Relaxed crystal structures

Zn3Be2O5 (Pmmm), relaxed in r2SCAN:
{"group": "Pmmm", "cell": {"a": 2.856, "b": 2.926, "c": 11.528}, "sites": [["Zn", "1a", 0, 0, 0], ["Zn", "2q", 0, 0, 0.3827], ["Be", "2t", 0.5, 0.5, 0.1955], ["O", "1d", 0.5, 0, 0.5], ["O", "2r", 0, 0.5, 0.2713], ["O", "2s", 0.5, 0, 0.1195]]}

Zn3Be2O5 (Pna21), relaxed in r2SCAN:
{"group": "Pna2_1", "cell": {"a": 5.188, "b": 15.171, "c": 4.825}, "sites": [["Zn", "4a", 0.1743, 0.0043, -0.0016], ["Be", "4a", 0.1794, 0.2005, 0.0018], ["Zn", "4a", 0.1567, 0.3936, -0.0028], ["Be", "4a", 0.1713, 0.6033, 0.0007], ["Zn", "4a", 0.1524, 0.795, 0], ["O", "4a", 0.1929, 0.0096, 0.4079], ["O", "4a", 0.191, 0.1875, 0.3425], ["O", "4a", 0.1326, 0.3975, 0.4079], ["O", "4a", 0.1958, 0.6148, 0.3426], ["O", "4a", 0.1352, 0.7871, 0.4108]]}

Zn3Be2O5 (C2), relaxed in r2SCAN:
{"group": "I2", "cell": {"a": 6.532, "b": 4.275, "c": 6.797, "beta": 92.76}, "sites": [["Zn", "2a", 0, 0, 0], ["Zn", "4c", 0.1942, 0.0049, 0.4109], ["Be", "4c", 0.3939, 0.0019, 0.8028], ["O", "4c", 0.0785, 0.2956, 0.2119], ["O", "4c", 0.2939, 0.2578, 0.6379], ["O", "2b", 0.5, 0.1875, 0]]}

Zn3Be2O5 (P21/c), relaxed in r2SCAN:
{"group": "P2_1/n", "cell": {"a": 5.01, "b": 5.157, "c": 15.213, "beta": 90.17}, "sites": [["Zn", "4e", -0.1935, 0.1862, 0.0057], ["Be", "4e", -0.1862, 0.1848, 0.2005], ["Zn", "4e", -0.1836, 0.176, 0.3946], ["Be", "4e", -0.1882, 0.1787, 0.603], ["Zn", "4e", -0.18, 0.1742, 0.7936], ["O", "4e", 0.2094, 0.1988, 0.0097], ["O", "4e", 0.1477, 0.2058, 0.1868], ["O", "4e", 0.2181, 0.1403, 0.398], ["O", "4e", 0.1472, 0.2134, 0.6154], ["O", "4e", 0.2221, 0.1454, 0.7866]]}

Zn3Be2O5 (P21), relaxed in r2SCAN:
{"group": "P2_1", "cell": {"a": 15.172, "b": 4.824, "c": 5.191, "beta": 89.92}, "sites": [["Zn", "2a", -0.1471, -0.0024, -0.075], ["Zn", "2a", -0.0507, -0.0017, 0.4044], ["Be", "2a", 0.0481, 0.0011, -0.0788], ["Zn", "2a", 0.1581, -0.0021, 0.4245], ["Zn", "2a", 0.2582, -0.003, -0.092], ["Be", "2a", 0.3542, 0.0012, 0.431], ["Be", "2a", 0.451, -0.0001, -0.0697], ["Zn", "2a", 0.5477, -0.0034, 0.4046], ["Zn", "2a", 0.6436, 0, -0.0991], ["Be", "2a", 0.742, 0.0006, 0.4204], ["O", "2a", -0.1418, 0.4077, -0.0585], ["O", "2a", -0.0512, 0.4074, 0.3816], ["O", "2a", 0.0364, 0.3427, -0.0581], ["O", "2a", 0.1653, 0.4067, 0.4398], ["O", "2a", 0.2545, 0.4076, -0.1169], ["O", "2a", 0.343, 0.3432, 0.4446], ["O", "2a", 0.4636, 0.3412, -0.0549], ["O", "2a", 0.5592, 0.4088, 0.3859], ["O", "2a", 0.6355, 0.4104, -0.1154], ["O", "2a", 0.7317, 0.343, 0.4439]]}

Zn3Be2O5 (P21), relaxed in r2SCAN:
{"group": "P2_1", "cell": {"a": 8.016, "b": 4.884, "c": 5.12, "beta": 108.47}, "sites": [["Zn", "2a", 0.0127, 0, 0.1833], ["Be", "2a", 0.2069, 0.0087, 0.7845], ["Be", "2a", 0.4009, -0.0019, 0.3804], ["Zn", "2a", 0.5865, 0.0025, 0.9483], ["Zn", "2a", 0.7892, 0.0026, 0.5523], ["O", "2a", -0.0199, 0.4001, 0.1856], ["O", "2a", 0.2043, 0.3413, 0.7921], ["O", "2a", 0.4264, 0.3386, 0.4092], ["O", "2a", 0.6246, 0.4037, 0.946], ["O", "2a", 0.7702, 0.4064, 0.519]]}

Zn3Be2O5 (P3), relaxed in r2SCAN:
{"group": "P3", "cell": {"a": 5.471, "c": 30.102}, "sites": [["O", "3d", 0.3549, -0.0048, 0], ["Zn", "3d", 0.6853, 0.0028, 0.025], ["O", "3d", 0.671, 0.0007, 0.0895], ["Zn", "3d", 0.3361, -0.0006, 0.1137], ["O", "3d", 0.334, -0.0001, 0.1783], ["Zn", "3d", 0.6673, 0.0001, 0.2025], ["O", "3d", 0.6668, 0, 0.2671], ["Zn", "3d", 0.3334, 0, 0.2913], ["O", "3d", 0.3334, 0, 0.356], ["Zn", "3d", 0.6667, 0, 0.3802], ["O", "3d", 0.6669, 0, 0.4448], ["Zn", "3d", 0.3336, 0, 0.469], ["O", "3d", 0.3346, -0.0002, 0.5336], ["Zn", "3d", 0.6685, 0.0003, 0.5578], ["O", "3d", 0.6738, 0.0012, 0.6224], ["Zn", "3d", 0.3375, -0.0024, 0.647], ["O", "1a", 0, 0, 0.7113], ["O", "3d", 0.488, -0.0002, 0.7109], ["Be", "1b", "1/3", "2/3", 0.7264], ["Be", "3d", 0.8269, 0.1578, 0.727], ["O", "1b", "1/3", "2/3", 0.7828], ["O", "3d", 0.8295, 0.1622, 0.7836], ["Be", "1a", 0, 0, 0.7986], ["Be", "3d", 0.4959, -0.0017, 0.7988], ["O", "1a", 0, 0, 0.8575], ["O", "3d", 0.4938, -0.0015, 0.8548], ["Be", "1b", "1/3", "2/3", 0.8724], ["Be", "3d", 0.821, 0.1648, 0.8706], ["O", "1b", "1/3", "2/3", 0.929], ["O", "3d", 0.8123, 0.1475, 0.9262], ["Be", "1a", 0, 0, 0.9261], ["Be", "3d", 0.4531, -0.0066, 0.9467]]}

Zn3Be2O5 (P21), relaxed in r2SCAN:
{"group": "P2_1", "cell": {"a": 30.316, "b": 4.783, "c": 5.237, "beta": 89.79}, "sites": [["Be", "2a", -0.0023, -0.0101, 0.16], ["Be", "2a", 0.0476, -0.0092, 0.6829], ["Zn", "2a", 0.0918, -0.0077, 0.1518], ["Be", "2a", 0.1392, 0.0008, 0.669], ["Zn", "2a", 0.1966, -0.0059, 0.1741], ["Zn", "2a", 0.2439, -0.0069, 0.6574], ["Be", "2a", 0.294, 0.0001, 0.1738], ["Zn", "2a", 0.349, -0.0071, 0.6755], ["Zn", "2a", 0.3981, -0.0061, 0.1548], ["Be", "2a", 0.4471, 0, 0.672], ["Zn", "2a", 0.5027, -0.0068, 0.1743], ["Zn", "2a", 0.5511, -0.0061, 0.6543], ["Be", "2a", 0.6005, 0, 0.1713], ["Zn", "2a", 0.6556, -0.0067, 0.6728], ["Zn", "2a", 0.7046, -0.0065, 0.153], ["Be", "2a", 0.7533, 0, 0.6701], ["Zn", "2a", 0.8093, -0.0069, 0.1726], ["Zn", "2a", 0.8563, -0.0036, 0.6519], ["Be", "2a", 0.9076, -0.0076, 0.169], ["Zn", "2a", 0.9585, -0.0095, 0.6477], ["O", "2a", -0.0075, 0.3488, 0.1337], ["O", "2a", 0.0471, 0.3498, 0.7079], ["O", "2a", 0.0931, 0.4111, 0.1342], ["O", "2a", 0.1353, 0.346, 0.6921], ["O", "2a", 0.2007, 0.4066, 0.1887], ["O", "2a", 0.2444, 0.4066, 0.6317], ["O", "2a", 0.2889, 0.3437, 0.1933], ["O", "2a", 0.353, 0.4064, 0.6904], ["O", "2a", 0.3979, 0.4072, 0.1304], ["O", "2a", 0.4418, 0.3436, 0.6913], ["O", "2a", 0.5064, 0.4066, 0.1887], ["O", "2a", 0.551, 0.4072, 0.6297], ["O", "2a", 0.5953, 0.3437, 0.1912], ["O", "2a", 0.6595, 0.4065, 0.6882], ["O", "2a", 0.7048, 0.4073, 0.1286], ["O", "2a", 0.7482, 0.3439, 0.6883], ["O", "2a", 0.8143, 0.4059, 0.1872], ["O", "2a", 0.857, 0.4095, 0.6316], ["O", "2a", 0.9059, 0.3507, 0.2054], ["O", "2a", 0.9612, 0.4132, 0.6321]]}

Zn3Be2O5 (Pna21), relaxed in r2SCAN+rVV10:
{"group": "Pna2_1", "cell": {"a": 5.172, "b": 15.14, "c": 4.813}, "sites": [["Zn", "4a", 0.1745, 0.0043, -0.0016], ["Be", "4a", 0.1791, 0.2005, 0.002], ["Zn", "4a", 0.1567, 0.3935, -0.0028], ["Be", "4a", 0.1714, 0.6033, 0.0008], ["Zn", "4a", 0.1525, 0.7948, 0.0003], ["O", "4a", 0.1931, 0.0095, 0.4081], ["O", "4a", 0.1909, 0.1874, 0.3425], ["O", "4a", 0.1328, 0.3975, 0.4082], ["O", "4a", 0.1961, 0.6149, 0.3425], ["O", "4a", 0.1353, 0.7871, 0.4111]]}

Zn3Be2O5 (Pna21), relaxed in r2SCAN:
{"group": "Pna2_1", "cell": {"a": 5.212, "b": 14.936, "c": 4.891}, "sites": [["Be", "4a", 0.155, 0.0057, 0], ["Be", "4a", 0.1789, 0.2006, 0.0123], ["Zn", "4a", 0.1735, 0.3968, -0.0009], ["Zn", "4a", 0.179, 0.5929, 0.0073], ["Zn", "4a", 0.1591, 0.8037, 0.0083], ["O", "4a", 0.1236, -0.0041, 0.3397], ["O", "4a", 0.1789, 0.2006, 0.3433], ["O", "4a", 0.1807, 0.4179, 0.3993], ["O", "4a", 0.1992, 0.6021, 0.41], ["O", "4a", 0.1323, 0.7855, 0.4061]]}
